Relaxed structures: HfTi2O

The outermost plane of Ti on both faces of a (100) film of HfTi2O was replaced by Ge or Mo. The film has 16 atoms in its cell. They relaxed, at the in-plane lattice that an earlier step gave it.

A (100) film of HfTi2O, about 9 Å thick (on the ordered crystal's own axes), relaxed in PBEsol:
16
Lattice="8.285 0 0 0 2.9879 0 0 0 19.8671" pbc="T T F"
O 0 0 6.359
Hf 4.143 0 6.585
Ti 1.379 1.494 6.551
Ti 6.906 1.494 6.551
Hf 0 0 8.799
O 4.143 0 8.8
Ti 2.695 1.494 8.784
Ti 5.59 1.494 8.784
O 0 0 11.067
Hf 4.143 0 11.068
Ti 1.447 1.494 11.083
Ti 6.838 1.494 11.083
Hf 0 0 13.282
Ti 2.764 1.494 13.316
Ti 5.521 1.494 13.316
O 4.143 0 13.508

A (100) film of HfTi2O, about 9 Å thick (on the ordered crystal's own axes), with Ge for the outermost Ti, relaxed in PBEsol:
16
Lattice="8.285 0 0 0 2.9879 0 0 0 20.1492" pbc="T T F"
O 0 0 6.454
Ge 1.748 1.494 6.65
Ge 6.537 1.494 6.65
Hf 4.143 0 6.791
Hf 0 0 8.532
O 4.143 0 8.952
Ti 2.734 1.494 9.033
Ti 5.551 1.494 9.033
Ti 1.408 1.494 11.116
Ti 6.877 1.494 11.116
O 0 0 11.197
Hf 4.143 0 11.617
Hf 0 0 13.358
Ge 2.394 1.494 13.499
Ge 5.891 1.494 13.499
O 4.143 0 13.695

A (100) film of HfTi2O, about 9 Å thick (on the ordered crystal's own axes), with Mo for the outermost Ti, relaxed in PBEsol:
16
Lattice="8.285 0 0 0 2.9879 0 0 0 20.1492" pbc="T T F"
O 0 0 6.556
Hf 4.143 0 6.71
Mo 1.519 1.494 6.795
Mo 6.766 1.494 6.795
Hf 0 0 8.871
Ti 2.709 1.494 8.915
Ti 5.576 1.494 8.915
O 4.143 0 8.957
O 0 0 11.193
Ti 1.434 1.494 11.234
Ti 6.852 1.494 11.234
Hf 4.143 0 11.278
Hf 0 0 13.439
Mo 2.623 1.494 13.354
Mo 5.662 1.494 13.354
O 4.143 0 13.593
